Relaxed structures from a DFT study of CH3C(CH)CH2 adsorbed on Mo(321)

They can include metastable forms and reference structures, such as a clean host or a free molecule. Learned potentials proposed many of the starting structures, and made any amorphous part.

A slab (C4H6Mo66), relaxed in rev-vdW-DF2 with the first 30 atoms held:
76
Lattice="9.9571 0 0 -1.9914 11.1768 0 0 0 25" pbc="T T F"
Mo 0 0 6
Mo 7.966 1.863 6
Mo 5.974 3.726 6
Mo 3.983 5.588 6
Mo 1.991 7.451 6
Mo 0 9.314 6
Mo 2.987 0.532 6.841
Mo 0.996 2.395 6.841
Mo 8.961 4.258 6.841
Mo 6.97 6.121 6.841
Mo 4.978 7.983 6.841
Mo 2.987 9.846 6.841
Mo 5.974 1.065 7.683
Mo 3.983 2.927 7.683
Mo 1.991 4.79 7.683
Mo 0 6.653 7.683
Mo 7.966 8.516 7.683
Mo 5.974 10.379 7.683
Mo 8.961 1.597 8.525
Mo 6.97 3.46 8.525
Mo 4.978 5.322 8.525
Mo 2.987 7.185 8.525
Mo 0.996 9.048 8.525
Mo -0.996 10.911 8.525
Mo 3.983 0.266 9.366
Mo 1.991 2.129 9.366
Mo 0 3.992 9.366
Mo 7.966 5.854 9.366
Mo 5.974 7.717 9.366
Mo 3.983 9.58 9.366
Mo 6.996 0.785 10.222
Mo 5.003 2.648 10.21
Mo 3.008 4.515 10.208
Mo 1.017 6.382 10.219
Mo -0.972 8.246 10.225
Mo 6.982 10.101 10.223
Mo 0.02 10.612 11.039
Mo 0.045 1.296 11.081
Mo 8.006 3.163 11.068
Mo 6.018 5.027 11.06
Mo 4.023 6.904 11.058
Mo 2.018 8.764 11.069
Mo 3.004 1.833 11.899
Mo 1.033 3.706 11.894
Mo -0.959 5.564 11.9
Mo 7.021 7.43 11.909
Mo 5.023 9.309 11.92
Mo 3.008 11.154 11.903
Mo 4.023 4.249 12.749
Mo 8.008 0.512 12.796
Mo 6.003 2.356 12.762
Mo 2.023 6.106 12.768
Mo 0.049 7.983 12.783
Mo 8.012 9.826 12.786
Mo 0.985 1.091 13.49
Mo 8.926 2.949 13.483
Mo 6.941 4.793 13.486
Mo 4.982 6.634 13.462
Mo 3.02 8.461 13.496
Mo 0.998 10.406 13.568
Mo 3.927 1.72 14.229
Mo 1.952 3.471 14.227
Mo -0.028 5.287 14.217
Mo 7.967 7.151 14.22
Mo 5.953 9.007 14.236
Mo 3.918 10.875 14.291
H 2.704 8.342 15.527
C 1.947 10.994 15.486
C 3.51 9.117 15.764
H 3.486 0.695 16.052
C 2.95 10.353 16.277
H 4.278 8.639 16.395
H 5.293 0.84 17.625
C 3.446 10.928 17.58
H 4.514 10.713 17.731
H 2.897 10.475 18.424

A slab (C4H6Mo66), relaxed in rev-vdW-DF2 with the first 30 atoms held:
76
Lattice="9.9571 0 0 -1.9914 11.1768 0 0 0 25" pbc="T T F"
Mo 0 0 6
Mo 7.966 1.863 6
Mo 5.974 3.726 6
Mo 3.983 5.588 6
Mo 1.991 7.451 6
Mo 0 9.314 6
Mo 2.987 0.532 6.841
Mo 0.996 2.395 6.841
Mo 8.961 4.258 6.841
Mo 6.97 6.121 6.841
Mo 4.978 7.983 6.841
Mo 2.987 9.846 6.841
Mo 5.974 1.065 7.683
Mo 3.983 2.927 7.683
Mo 1.991 4.79 7.683
Mo 0 6.653 7.683
Mo 7.966 8.516 7.683
Mo 5.974 10.379 7.683
Mo 8.961 1.597 8.525
Mo 6.97 3.46 8.525
Mo 4.978 5.322 8.525
Mo 2.987 7.185 8.525
Mo 0.996 9.048 8.525
Mo -0.996 10.911 8.525
Mo 3.983 0.266 9.366
Mo 1.991 2.129 9.366
Mo 0 3.992 9.366
Mo 7.966 5.854 9.366
Mo 5.974 7.717 9.366
Mo 3.983 9.58 9.366
Mo 6.99 0.791 10.219
Mo 5.001 2.662 10.211
Mo 3.011 4.524 10.215
Mo 1.02 6.389 10.223
Mo -0.974 8.245 10.216
Mo 6.987 10.101 10.218
Mo 2.015 8.768 11.041
Mo 0.042 1.304 11.069
Mo 8.003 3.163 11.066
Mo 6.012 5.034 11.069
Mo 4.024 6.904 11.077
Mo 0.029 10.618 11.069
Mo 4.987 0.003 11.862
Mo 3.027 1.851 11.901
Mo 1.032 3.706 11.899
Mo -0.962 5.568 11.901
Mo 7.007 7.434 11.914
Mo 4.991 9.319 11.908
Mo 2.007 6.113 12.749
Mo 8 0.492 12.774
Mo 6 2.354 12.775
Mo 4.008 4.255 12.772
Mo 0.032 7.975 12.775
Mo 8.014 9.839 12.778
Mo 0.972 1.101 13.483
Mo 8.933 2.929 13.474
Mo 6.952 4.807 13.483
Mo 4.975 6.637 13.51
Mo 3.007 8.571 13.5
Mo 1.018 10.423 13.476
Mo 3.98 1.579 14.242
Mo 1.96 3.444 14.21
Mo -0.027 5.295 14.207
Mo 7.945 7.165 14.24
Mo 5.93 8.967 14.293
Mo 3.944 10.966 14.336
C 4.182 7.78 15.489
H 3.071 8.075 15.506
H 4.234 6.721 15.822
C 4.869 10.075 16.012
C 4.955 8.708 16.344
H 5.382 10.786 16.684
H 6.043 7.162 17.402
C 5.651 8.176 17.571
H 6.481 8.83 17.875
H 4.937 8.12 18.411

A slab (C4H6Mo66), relaxed in rev-vdW-DF2 with the first 30 atoms held:
76
Lattice="9.9571 0 0 -1.9914 11.1768 0 0 0 25" pbc="T T F"
Mo 0 0 6
Mo 7.966 1.863 6
Mo 5.974 3.726 6
Mo 3.983 5.588 6
Mo 1.991 7.451 6
Mo 0 9.314 6
Mo 2.987 0.532 6.841
Mo 0.996 2.395 6.841
Mo 8.961 4.258 6.841
Mo 6.97 6.121 6.841
Mo 4.978 7.983 6.841
Mo 2.987 9.846 6.841
Mo 5.974 1.065 7.683
Mo 3.983 2.927 7.683
Mo 1.991 4.79 7.683
Mo 0 6.653 7.683
Mo 7.966 8.516 7.683
Mo 5.974 10.379 7.683
Mo 8.961 1.597 8.525
Mo 6.97 3.46 8.525
Mo 4.978 5.322 8.525
Mo 2.987 7.185 8.525
Mo 0.996 9.048 8.525
Mo -0.996 10.911 8.525
Mo 3.983 0.266 9.366
Mo 1.991 2.129 9.366
Mo 0 3.992 9.366
Mo 7.966 5.854 9.366
Mo 5.974 7.717 9.366
Mo 3.983 9.58 9.366
Mo 6.989 0.795 10.215
Mo 5.002 2.653 10.218
Mo 3.001 4.52 10.219
Mo 1.015 6.375 10.207
Mo -0.974 8.253 10.216
Mo 6.991 10.104 10.219
Mo 0.038 1.309 11.068
Mo 8.007 3.171 11.076
Mo 6.01 5.022 11.06
Mo 4.027 6.901 11.078
Mo 2.036 8.748 11.067
Mo 0.036 10.63 11.057
Mo 3.026 1.841 11.899
Mo 1.012 3.719 11.928
Mo -0.977 5.588 11.864
Mo 6.998 7.431 11.908
Mo 5.02 9.303 11.907
Mo 3.029 11.142 11.904
Mo -0.025 7.971 12.717
Mo 7.992 0.533 12.774
Mo 5.991 2.37 12.777
Mo 4.005 4.23 12.79
Mo 2.037 6.106 12.791
Mo 7.976 9.837 12.771
Mo 0.966 1.085 13.488
Mo 8.927 2.937 13.483
Mo 7.008 4.8 13.482
Mo 4.998 6.66 13.464
Mo 0.948 10.434 13.466
Mo 2.903 8.506 13.553
Mo 3.969 1.568 14.238
Mo 7.957 7.162 14.232
Mo 5.944 9.023 14.219
Mo 3.954 10.871 14.216
Mo 1.996 3.4 14.261
Mo 0.069 5.417 14.337
C 1.805 6.952 14.823
H 1.583 8.077 15.017
H 2.63 4.468 15.888
C 1.541 4.8 16.033
C 1.451 6.26 16.006
H 1.153 4.335 16.949
H 0.624 8.002 17.005
C 0.999 6.996 17.245
H 0.205 6.444 17.77
H 1.843 7.104 17.949

A slab (C4H6Mo66), relaxed in rev-vdW-DF2 with the first 30 atoms held:
76
Lattice="9.9571 0 0 -1.9914 11.1768 0 0 0 25" pbc="T T F"
Mo 0 0 6
Mo 7.966 1.863 6
Mo 5.974 3.726 6
Mo 3.983 5.588 6
Mo 1.991 7.451 6
Mo 0 9.314 6
Mo 2.987 0.532 6.841
Mo 0.996 2.395 6.841
Mo 8.961 4.258 6.841
Mo 6.97 6.121 6.841
Mo 4.978 7.983 6.841
Mo 2.987 9.846 6.841
Mo 5.974 1.065 7.683
Mo 3.983 2.927 7.683
Mo 1.991 4.79 7.683
Mo 0 6.653 7.683
Mo 7.966 8.516 7.683
Mo 5.974 10.379 7.683
Mo 8.961 1.597 8.525
Mo 6.97 3.46 8.525
Mo 4.978 5.322 8.525
Mo 2.987 7.185 8.525
Mo 0.996 9.048 8.525
Mo -0.996 10.911 8.525
Mo 3.983 0.266 9.366
Mo 1.991 2.129 9.366
Mo 0 3.992 9.366
Mo 7.966 5.854 9.366
Mo 5.974 7.717 9.366
Mo 3.983 9.58 9.366
Mo 6.992 0.79 10.216
Mo 5.001 2.655 10.21
Mo 3.012 4.519 10.213
Mo 1.019 6.383 10.215
Mo -0.976 8.243 10.225
Mo 6.994 10.101 10.217
Mo 0.048 1.299 11.075
Mo 8.004 3.17 11.066
Mo 6.013 5.03 11.068
Mo 4.022 6.904 11.069
Mo 2.023 8.757 11.06
Mo 0.028 10.621 11.06
Mo 3.028 1.848 11.907
Mo 1.037 3.706 11.898
Mo -0.963 5.562 11.904
Mo 7.001 7.436 11.908
Mo 5.003 9.328 11.937
Mo 2.997 11.165 11.87
Mo 8.053 0.537 12.75
Mo 6.014 2.342 12.775
Mo 4.019 4.248 12.767
Mo 2.009 6.109 12.761
Mo 0.012 7.967 12.752
Mo 8 9.829 12.78
Mo 1.002 1.093 13.489
Mo 8.942 2.942 13.486
Mo 6.941 4.803 13.48
Mo 4.952 6.691 13.489
Mo 2.959 8.506 13.524
Mo 1.025 10.417 13.502
Mo 3.969 1.669 14.246
Mo 1.976 3.453 14.224
Mo -0.028 5.288 14.218
Mo 7.939 7.147 14.22
Mo 5.912 9.027 14.278
Mo 3.961 10.966 14.304
C 2.375 9.608 15.287
H 1.305 9.826 15.595
H 4.907 8.646 16.114
C 4.712 9.766 16.141
C 3.286 10.086 16.281
H 5.357 10.254 16.884
H 3.832 0.169 17.294
C 2.822 10.88 17.477
H 5.532 0.495 17.74
H 2.726 10.221 18.358

A slab (C4H6Mo66), relaxed in rev-vdW-DF2 with the first 30 atoms held:
76
Lattice="9.9571 0 0 -1.9914 11.1768 0 0 0 25" pbc="T T F"
Mo 0 0 6
Mo 7.966 1.863 6
Mo 5.974 3.726 6
Mo 3.983 5.588 6
Mo 1.991 7.451 6
Mo 0 9.314 6
Mo 2.987 0.532 6.841
Mo 0.996 2.395 6.841
Mo 8.961 4.258 6.841
Mo 6.97 6.121 6.841
Mo 4.978 7.983 6.841
Mo 2.987 9.846 6.841
Mo 5.974 1.065 7.683
Mo 3.983 2.927 7.683
Mo 1.991 4.79 7.683
Mo 0 6.653 7.683
Mo 7.966 8.516 7.683
Mo 5.974 10.379 7.683
Mo 8.961 1.597 8.525
Mo 6.97 3.46 8.525
Mo 4.978 5.322 8.525
Mo 2.987 7.185 8.525
Mo 0.996 9.048 8.525
Mo -0.996 10.911 8.525
Mo 3.983 0.266 9.366
Mo 1.991 2.129 9.366
Mo 0 3.992 9.366
Mo 7.966 5.854 9.366
Mo 5.974 7.717 9.366
Mo 3.983 9.58 9.366
Mo 6.991 0.797 10.209
Mo 4.983 2.665 10.231
Mo 3.009 4.511 10.216
Mo 1.018 6.383 10.223
Mo -0.97 8.244 10.207
Mo 6.987 10.112 10.206
Mo 0.038 1.314 11.063
Mo 7.995 3.177 11.077
Mo 6.008 5.032 11.081
Mo 4.02 6.877 11.073
Mo 2.034 8.757 11.061
Mo 0.044 10.621 11.062
Mo 2.997 1.84 11.915
Mo 1.018 3.723 11.877
Mo -0.956 5.572 11.893
Mo 7.016 7.426 11.907
Mo 5.025 9.309 11.89
Mo 3.025 11.139 11.887
Mo 1.998 6.1 12.74
Mo 8.003 9.845 12.749
Mo 7.994 0.53 12.767
Mo 5.992 2.321 12.754
Mo 0.019 7.971 12.776
Mo 3.977 4.25 12.876
Mo 0.965 1.084 13.475
Mo 8.957 2.946 13.484
Mo 6.902 4.758 13.549
Mo 5.013 6.759 13.536
Mo 2.972 8.549 13.475
Mo 0.963 10.382 13.491
Mo 3.994 1.494 14.237
Mo -0.035 5.291 14.189
Mo 7.972 7.195 14.207
Mo 5.977 9.084 14.222
Mo 3.965 10.867 14.238
Mo 2.053 3.417 14.346
C 5.03 4.957 14.732
H 5.957 4.464 15.25
C 3.834 4.495 15.452
H 3.003 6.492 15.765
H 4.658 2.529 15.935
C 3.677 3.104 15.913
C 3.069 5.52 16.276
H 2.04 5.186 16.517
H 3.176 2.963 16.882
H 3.596 5.658 17.241
